Relaxed structures from a DFT study of the aqueous equilibrium [Ag(H2O)4]⁺ + C2H4NO2⁻ ⇌ [Ag(C2H4NO2)(H2O)2] + 2 H2O; ligand, in any protonation state: glycinate

They can include metastable forms and fragments. Learned potentials proposed many of the starting structures.

A dissolved species (1 Ag, 2 C, 6 H, 1 N and 3 O atoms, singlet), relaxed in B3LYP-D4 in a continuum of water:
13
pbc="F F F"
Ag 0.235 1.355 0.245
N -0.586 -0.486 1.112
C -0.646 -1.593 0.144
C 0.549 -1.663 -0.823
O 1.301 -0.655 -0.943
O 0.672 -2.74 -1.464
H 0.029 -0.735 1.891
H -1.509 -0.332 1.521
H -1.546 -1.463 -0.478
H -0.737 -2.567 0.651
O 0.909 3.377 -0.361
H 0.248 4.066 -0.181
H 1.081 3.435 -1.316

A dissolved species (1 Ag, 2 C, 10 H, 1 N and 5 O atoms, singlet), relaxed in B3LYP-D4 in a continuum of water:
19
pbc="F F F"
Ag -1.022 -0.173 -0.979
N 1.114 -0.221 -1.508
C 1.974 -0.663 -0.393
C 1.794 0.247 0.829
O 1.667 -0.301 1.958
O 1.771 1.492 0.618
H 1.388 0.722 -1.797
H 1.269 -0.822 -2.32
H 1.717 -1.697 -0.132
H 3.041 -0.634 -0.678
O -3.275 -0.271 -0.856
O -0.984 -1.26 1.513
O -0.878 2.305 0.347
H 0.071 2.092 0.497
H -0.989 -2.219 1.37
H -3.71 0.352 -1.461
H -3.583 -0.015 0.029
H -1.306 2.117 1.195
H -0.06 -1.051 1.768

A dissolved species (1 Ag, 2 C, 8 H, 1 N and 4 O atoms, singlet), relaxed in B3LYP-D4 in a continuum of water:
16
pbc="F F F"
Ag 0.964 0.291 1.084
N -0.921 -0.79 1.151
C -1.731 -0.64 -0.078
C -0.999 -1.263 -1.278
O -0.662 -2.468 -1.175
O -0.78 -0.523 -2.283
H -1.458 -0.464 1.958
H -0.741 -1.784 1.319
H -1.917 0.427 -0.252
H -2.702 -1.154 0.032
O 2.922 1.318 1.318
O 0.756 1.553 -1.299
H 3.56 0.825 1.861
H 3.365 1.451 0.464
H 0.145 0.897 -1.715
H 0.199 2.323 -1.107

A dissolved species (1 Ag, 2 C, 10 H, 1 N and 5 O atoms, singlet), relaxed in B3LYP-D4 in a continuum of water:
19
pbc="F F F"
Ag -1.033 -0.212 -0.97
N 1.096 -0.386 -1.489
C 1.933 -0.827 -0.356
C 1.806 0.135 0.831
O 1.693 -0.367 1.982
O 1.814 1.372 0.574
H 1.415 0.531 -1.812
H 1.222 -1.024 -2.278
H 1.626 -1.836 -0.056
H 3 -0.864 -0.642
O -3.281 -0.124 -0.832
O -0.962 -1.36 1.566
O -0.812 2.257 0.3
H -0.843 2.877 -0.444
H -0.06 -1.081 1.833
H -3.555 0.577 -0.217
H -3.646 -0.942 -0.456
H 0.142 2.045 0.409
H -1.554 -0.772 2.058

A dissolved species (1 Ag, 2 C, 6 H, 1 N and 3 O atoms, singlet), relaxed in B3LYP-D4 in a continuum of water:
13
pbc="F F F"
Ag 0.949 0.172 -1.02
N -1.198 0.246 -0.582
C -1.494 0.101 0.853
C -0.599 -0.909 1.591
O -0.999 -1.262 2.731
O 0.474 -1.291 1.046
H -1.624 -0.522 -1.107
H -1.624 1.103 -0.94
H -1.337 1.076 1.34
H -2.545 -0.183 1.019
O 3.036 0.258 -1.761
H 3.683 0.079 -1.057
H 3.278 1.131 -2.112

A dissolved species with 12 outer waters (1 Ag, 2 C, 34 H, 1 N and 17 O atoms, singlet), relaxed in B3LYP-D4 in a continuum of water:
55
pbc="F F F"
Ag -0.241 -1.158 -1.146
N 1.818 -1.349 -1.813
C 2.794 -1.764 -0.786
C 2.66 -0.953 0.503
O 2.604 -1.58 1.59
O 2.617 0.313 0.397
H 2.081 -0.453 -2.243
H 1.848 -2.026 -2.579
H 2.637 -2.826 -0.559
H 3.828 -1.639 -1.153
O -2.351 -0.636 -0.784
O -0.118 -2.566 1.185
O 0.39 1.993 -0.097
H 0.182 2.029 -1.064
H 0.843 -2.551 1.351
H -2.335 0.018 -0.039
H -2.905 -1.419 -0.5
H 1.122 1.351 0.001
H -0.472 -1.874 1.797
O 2.591 2.068 2.505
H 2.629 1.437 1.742
H 1.959 2.747 2.227
O -3.774 -2.791 -0.137
H -3.291 -3.306 0.563
H -4.64 -2.586 0.248
O -2.573 0.719 -3.17
H -3.361 1.284 -3.185
H -2.628 0.222 -2.32
O -2.778 -2.528 3.985
H -3.661 -2.133 4.038
H -2.188 -1.798 3.676
O -1.042 -0.683 2.956
H -1.345 0.06 2.384
H -0.147 -0.432 3.301
O -1.845 1.192 1.125
H -2.394 1.963 1.33
H -1.011 1.542 0.696
O 1.528 -0.224 3.731
H 1.95 -0.749 3.005
H 1.803 0.692 3.506
O -2.335 -4.125 1.743
H -1.451 -3.757 1.518
H -2.57 -3.644 2.571
O -0.526 4.801 -3.514
H -0.643 5.394 -2.754
H -1.301 4.969 -4.073
O -0.248 2.149 -2.75
H -0.394 3.083 -3.025
H -1.09 1.668 -2.939
O 3.961 1.778 -1.457
H 3.483 1.23 -0.785
H 3.921 2.683 -1.115
O 2.226 1.157 -3.542
H 1.343 1.515 -3.297
H 2.839 1.49 -2.849

A dissolved species with 12 outer waters (1 Ag, 2 C, 30 H, 1 N and 15 O atoms, singlet), relaxed in B3LYP-D4 in a continuum of water:
49
pbc="F F F"
Ag -1.845 0.297 -0.865
N -3.128 -1.466 -0.922
C -3.002 -2.343 0.252
C -1.564 -2.51 0.75
O -0.704 -1.642 0.408
O -1.325 -3.492 1.495
H -4.109 -1.219 -1.061
H -2.824 -1.976 -1.765
H -3.416 -3.345 0.055
H -3.575 -1.911 1.088
O -0.666 2.123 -0.913
H -0.282 2.262 0.001
H -1.239 2.923 -1.062
O 0.422 2.532 1.496
H 0.609 1.614 1.809
H 1.287 2.911 1.205
O 1.374 -3.873 1.818
H 1.716 -3.489 0.987
H 0.392 -3.748 1.738
O 1.948 -1.987 3.715
H 1.802 -2.715 3.055
H 2.911 -1.923 3.811
O 2.893 0.013 0.066
H 2.229 0.078 0.792
H 2.587 0.657 -0.609
O -1.821 -2.967 -3.135
H -2.189 -2.912 -4.029
H -0.959 -2.486 -3.183
O 2.746 3.508 0.372
H 2.57 3.062 -0.488
H 2.693 4.456 0.181
O -2.251 4.294 -0.926
H -2.126 4.383 0.053
H -1.851 5.09 -1.308
O 0.581 -1.61 -3.127
H 1.172 -1.851 -3.855
H 1.054 -1.898 -2.305
O 1.67 -2.34 -0.709
H 0.802 -2.134 -0.284
H 2.22 -1.552 -0.48
O 1.949 1.936 -1.766
H 2.136 1.959 -2.716
H 0.972 2.007 -1.671
O 0.886 -0.092 2.02
H 0.286 -0.675 1.498
H 1.284 -0.682 2.705
O -1.787 4.162 1.77
H -1.556 4.967 2.258
H -0.972 3.607 1.781
